Relaxed surfaces of LiNiAsO4 (Imma)

Miller indices refer to the conventional cell with roughly a = 5.8 Å, b = 6.0 Å, c = 8.2 Å. A slab's termination, or an adsorbate's site, needn't be the most stable one. Unless it was free, the lattice is the bulk crystal's, which may come from another functional.

A (001) slab (8 As, 8 Li, 8 Ni and 32 O atoms), relaxed in r2SCAN+U:
56
Lattice="5.684 0 0 0 5.8701 0 0 0 30.245" pbc="T T F"
O 2.765 3.035 7.023
O 2.765 5.77 7.023
Li 3.501 1.468 7.146
As 2.837 4.403 7.906
O 4.334 4.403 8.901
O 1.414 4.403 8.991
Ni 0.046 0.012 9.132
O 1.452 1.468 9.146
O 4.262 1.468 9.053
Ni 0.046 2.923 9.132
As 2.87 1.468 10.098
O 2.898 0.057 11.035
O 2.898 2.878 11.035
Li 1.482 4.403 11.044
Li 4.285 4.403 11.036
O 0.028 0.056 11.141
O 0.028 2.879 11.141
As 0.036 1.468 12.071
O 1.432 1.468 13.071
O 4.333 1.468 13.084
Ni 2.886 2.939 13.098
O 1.429 4.403 13.13
O 4.339 4.403 13.133
Ni 2.886 5.866 13.098
As 0.043 4.403 14.151
Li 1.462 1.468 15.119
Li 4.305 1.468 15.124
O 0.043 2.996 15.09
O 0.043 5.809 15.09
O 2.885 2.996 15.154
O 2.885 5.809 15.154
As 2.885 4.403 16.092
Ni 0.044 2.94 17.145
O 1.497 4.403 17.111
O 4.271 4.403 17.114
Ni 0.044 5.866 17.145
O 1.491 1.468 17.16
O 4.274 1.468 17.173
As 2.878 1.468 18.173
O 2.87 0.056 19.103
O 2.87 2.879 19.103
O 0.056 0.056 19.208
O 0.056 2.879 19.208
Li 1.443 4.403 19.208
Li 4.324 4.403 19.2
As 0.028 1.468 20.146
Ni 2.889 0.012 21.111
O 4.294 1.468 21.097
Ni 2.889 2.923 21.111
O 1.42 1.468 21.19
O 1.492 4.403 21.342
O 4.256 4.403 21.253
As 5.679 4.403 22.338
Li 0.66 1.468 23.097
O 5.607 3.035 23.221
O 5.607 5.77 23.221

A (001) slab (8 As, 8 Li, 8 Ni and 32 O atoms, net moment 2 μB), relaxed in r2SCAN+U with the first 21 atoms held:
56
Lattice="5.684 0 0 0 5.8701 0 0 0 29.2225" pbc="T T F"
O 2.842 0.06 12.013
O 2.842 2.875 12.013
Li 1.421 4.403 12.044
Li 4.263 4.403 12.044
O 0 0.06 12.075
O 0 2.875 12.075
As 0 1.468 13.012
O 1.385 1.468 14.035
O 4.299 1.468 14.035
Ni 2.842 0 14.067
Ni 2.842 2.935 14.067
O 1.385 4.403 14.1
O 4.299 4.403 14.1
As 0 4.403 15.122
Li 1.421 1.468 16.09
Li 4.263 1.468 16.09
O 0 2.995 16.059
O 2.842 2.995 16.121
O 0 5.81 16.059
O 2.842 5.81 16.121
As 2.842 4.403 17.058
As 0 4.403 6.997
O 0 3.004 7.949
O 0 5.801 7.949
O 2.842 3.026 7.988
O 2.842 5.779 7.988
Li 1.589 1.468 8.091
Li 4.095 1.468 8.091
As 2.842 4.403 8.943
Ni 0 2.938 10.019
O 1.448 4.403 9.983
O 4.236 4.403 9.983
Ni 0 5.867 10.019
O 1.46 1.468 10.055
O 4.224 1.468 10.055
As 2.842 1.468 11.082
O 1.437 1.468 18.11
O 4.247 1.468 18.11
Ni 0 2.942 18.12
O 1.454 4.403 18.08
O 4.23 4.403 18.08
Ni 0 5.863 18.12
As 2.842 1.468 19.097
O 2.842 0.07 20.031
O 2.842 2.865 20.031
O 0 0.061 20.221
O 0 2.875 20.221
Li 1.413 4.403 20.184
Li 4.271 4.403 20.184
As 0 1.468 21.162
Ni 2.842 0 22.03
Ni 2.842 2.935 22.03
O 1.444 1.468 22.14
O 4.24 1.468 22.14
O 1.732 4.403 22.157
O 3.952 4.403 22.157

A (010) slab (8 As, 8 Li, 8 Ni and 32 O atoms), relaxed in r2SCAN+U:
56
Lattice="5.684 0 0 0 8.0925 0 0 0 25.8002" pbc="T T F"
O 5.4 2.669 6.779
Ni 3.564 3.253 6.927
O 2.519 1.765 7.095
As 0.11 3.206 8.328
O 1.488 4.202 8.34
O 4.323 4.232 8.433
O 4.174 8.023 8.449
As 2.773 0.877 8.508
O 1.446 7.93 8.536
Li 1.428 6.088 8.822
Li 4.24 6.158 8.811
O 0.071 2.144 9.639
Ni 5.648 0.06 9.819
O 2.866 1.977 9.829
Ni 2.857 4.032 9.877
O 5.674 6.041 10.05
O 2.846 6.076 10.09
Li 1.438 2.025 11.334
Li 4.226 2.014 11.366
O 1.386 4.068 11.39
O 4.291 4.054 11.399
As 5.676 5.074 11.435
O 1.438 8.075 11.403
O 4.226 8.075 11.4
As 2.83 7.069 11.458
O 5.675 6.025 12.828
Ni 5.676 0.001 12.863
O 2.833 1.979 12.906
O 5.677 2.07 12.881
Ni 2.834 4.047 12.872
O 2.835 6.116 12.854
O 1.449 0.008 14.335
O 4.227 0.021 14.345
As 2.834 1.028 14.3
As 5.672 3.022 14.277
O 1.384 4.029 14.334
O 4.28 4.029 14.332
Li 1.385 6.06 14.369
Li 4.279 6.071 14.401
O 0.004 2.029 15.645
O 2.832 1.995 15.684
Ni 2.806 4.106 15.916
O 0.024 6.023 15.906
Ni 0.015 8.078 15.856
O 2.912 6.19 16.096
Li 4.27 2.042 16.912
Li 1.397 2.111 16.922
O 4.289 3.884 17.199
As 5.616 4.923 17.227
O 1.482 0.186 17.299
O 1.332 3.976 17.286
O 4.331 0.155 17.394
As 2.952 7.252 17.406
O 5.363 5.812 18.64
Ni 0.719 7.304 18.805
O 2.556 6.718 18.955

A (121) slab (20 As, 20 Li, 20 Ni and 80 O atoms), relaxed in r2SCAN+U:
140
Lattice="9.8892 0 0 3.3552 10.9999 0 0 0 27.5912" pbc="T T F"
O 1.942 4.145 6.919
O 3.587 9.502 6.91
Li 9.261 7.815 7.826
O 8.106 0.576 8.198
O 8.959 3.419 8.191
O 9.81 6.112 8.22
O 10.677 8.868 8.234
O 4.195 3.271 8.317
O 5.883 8.787 8.326
As 2.525 3.767 8.374
As 4.194 9.261 8.383
Ni 9.713 1.643 8.72
Ni 11.546 7.068 8.78
Ni 5.065 1.701 8.984
Li 5.846 4.128 8.979
As 9.085 4.827 9.044
Ni 6.654 7.204 9.035
Li 7.413 9.683 9.1
As 10.779 10.338 9.055
O 1.684 2.501 9.239
O 7.386 5.379 9.334
O 3.421 7.97 9.287
O 9.062 10.833 9.333
O 2.526 5.262 9.387
O 4.184 10.759 9.35
O 8.331 8.065 9.547
O 6.653 2.571 9.619
Li 2.34 0.852 10.195
Li 4.047 6.282 10.246
O 9.839 4.582 10.566
O 11.524 10.047 10.574
O 4.109 1.793 10.737
O 9.056 1.778 10.692
O 10.732 7.28 10.687
O 4.942 4.49 10.753
O 5.788 7.297 10.788
O 6.607 9.986 10.789
As 7.444 2.232 11.049
As 9.121 7.735 11.024
Li 10.713 2.803 11.17
Ni 11.558 5.48 11.247
Li 12.407 8.284 11.212
Ni 13.235 10.987 11.228
Ni 4.952 0.011 11.316
Ni 6.629 5.486 11.318
As 4.157 3.275 11.638
As 5.824 8.78 11.682
O 6.64 1.018 11.912
O 2.522 3.716 11.905
O 7.464 3.705 11.942
O 8.303 6.541 11.884
O 4.191 9.223 11.921
O 9.118 9.202 11.91
O 1.666 0.967 12.014
O 3.337 6.462 12.025
Li 9.113 4.716 12.524
Li 10.794 10.221 12.509
O 4.937 2.967 13.101
O 6.61 8.472 13.138
O 4.084 0.213 13.192
O 9.085 0.243 13.179
O 9.888 2.916 13.208
O 5.755 5.709 13.19
O 10.753 5.738 13.183
O 11.558 8.408 13.212
As 2.443 0.678 13.485
As 4.117 6.17 13.495
Li 5.792 1.185 13.786
Ni 1.678 3.934 13.796
Ni 6.622 3.934 13.796
Li 7.453 6.682 13.805
Ni 3.355 9.434 13.796
Ni 8.3 9.434 13.796
As 9.127 1.697 14.096
As 10.801 7.189 14.106
O 2.491 2.129 14.408
O 7.489 2.158 14.401
O 3.357 4.951 14.383
O 4.159 7.625 14.412
O 9.161 7.655 14.399
O 5.042 10.459 14.379
O 8.308 4.9 14.49
O 9.989 10.395 14.453
Li 4.131 3.152 15.068
Li 5.806 8.646 15.083
O 9.908 1.405 15.566
O 5.781 4.162 15.649
O 11.578 6.9 15.578
O 4.941 1.327 15.707
O 10.722 4.152 15.686
O 6.605 6.85 15.68
O 12.409 9.644 15.67
O 7.481 9.665 15.681
As 10.775 10.087 15.91
As 9.087 4.593 15.954
Ni 1.687 2.387 16.345
Ni 6.615 2.381 16.274
Ni 8.292 7.856 16.275
Li 2.531 5.064 16.422
Ni 3.364 7.88 16.363
Li 4.193 10.583 16.379
As 5.801 5.636 16.543
As 4.123 0.132 16.567
O 7.456 0.57 16.803
O 8.302 3.378 16.838
O 9.992 8.881 16.802
O 2.512 0.588 16.904
O 4.189 6.089 16.899
O 9.136 6.074 16.854
O 3.406 3.285 17.025
O 5.076 8.82 17.018
Li 9.197 1.585 17.345
Li 10.904 7.015 17.396
O 6.591 5.297 17.972
O 8.269 10.802 18.044
O 0.829 2.605 18.204
O 2.526 8.108 18.241
O 5.859 2.488 18.257
O 7.537 8.034 18.258
O 13.178 10.898 18.304
O 1.671 5.367 18.353
As 4.159 3.04 18.547
As 5.821 8.529 18.536
Li 9.187 9.185 18.491
Ni 6.59 0.664 18.557
Li 7.398 3.739 18.612
Ni 8.18 6.166 18.607
Ni 1.698 0.799 18.811
Ni 3.532 6.224 18.871
As 10.719 4.1 19.217
As 12.406 9.606 19.209
O 9.049 4.597 19.274
O 10.716 10.08 19.265
O 3.435 1.756 19.371
O 4.285 4.448 19.4
O 5.138 7.292 19.394
O 5.923 9.999 19.358
Li 3.984 0.052 19.765
O 1.413 3.723 20.672
O 3.123 9.365 20.681

A (100) slab (8 As, 8 Li, 8 Ni and 32 O atoms), relaxed in r2SCAN+U:
56
Lattice="5.8701 0 0 0 8.0925 0 0 0 25.4281" pbc="T T F"
O 1.468 3.917 6.928
O 4.403 4.451 6.9
Li 1.468 5.686 7.182
Li 4.403 2.702 7.412
O 0.105 1.897 8.155
O 2.83 1.897 8.155
As 1.468 2.939 8.231
As 4.403 5.329 8.279
O 2.987 6.344 8.277
O 5.818 6.344 8.277
Ni 2.976 0.128 8.814
Ni 5.829 0.128 8.814
O 4.403 4.269 9.641
O 1.468 3.886 9.697
Li 1.468 6.058 9.915
O 1.468 8.067 10.033
O 4.403 7.947 10.078
Ni 2.955 3.936 11.144
Ni 5.85 3.936 11.144
O 0.053 1.904 11.284
O 2.882 1.904 11.284
O 2.97 5.992 11.306
O 5.835 5.992 11.306
As 1.468 1.021 11.424
As 4.403 6.887 11.412
Li 4.403 1.865 12.59
O 1.468 3.864 12.644
O 4.403 4.006 12.654
Li 1.468 5.912 12.841
O 4.403 7.911 12.787
O 1.468 8.053 12.776
As 1.468 2.841 14.019
As 4.403 5.067 14.006
O 0.035 1.946 14.126
O 2.9 1.946 14.126
O 2.988 5.951 14.146
O 5.817 5.951 14.146
Ni 0.02 7.982 14.286
Ni 2.915 7.982 14.286
O 1.468 3.901 15.353
O 4.403 4.021 15.397
Li 4.403 2.011 15.515
O 4.403 7.932 15.734
O 1.468 0.221 15.789
Ni 0.041 4.172 16.617
Ni 2.894 4.172 16.617
As 1.468 1.281 17.152
O 0.052 2.296 17.153
O 2.883 2.296 17.153
As 4.403 6.984 17.2
O 3.04 5.942 17.276
O 5.765 5.942 17.276
Li 1.468 6.746 18.02
Li 4.403 1.638 18.248
O 1.468 0.404 18.531
O 4.403 7.962 18.503
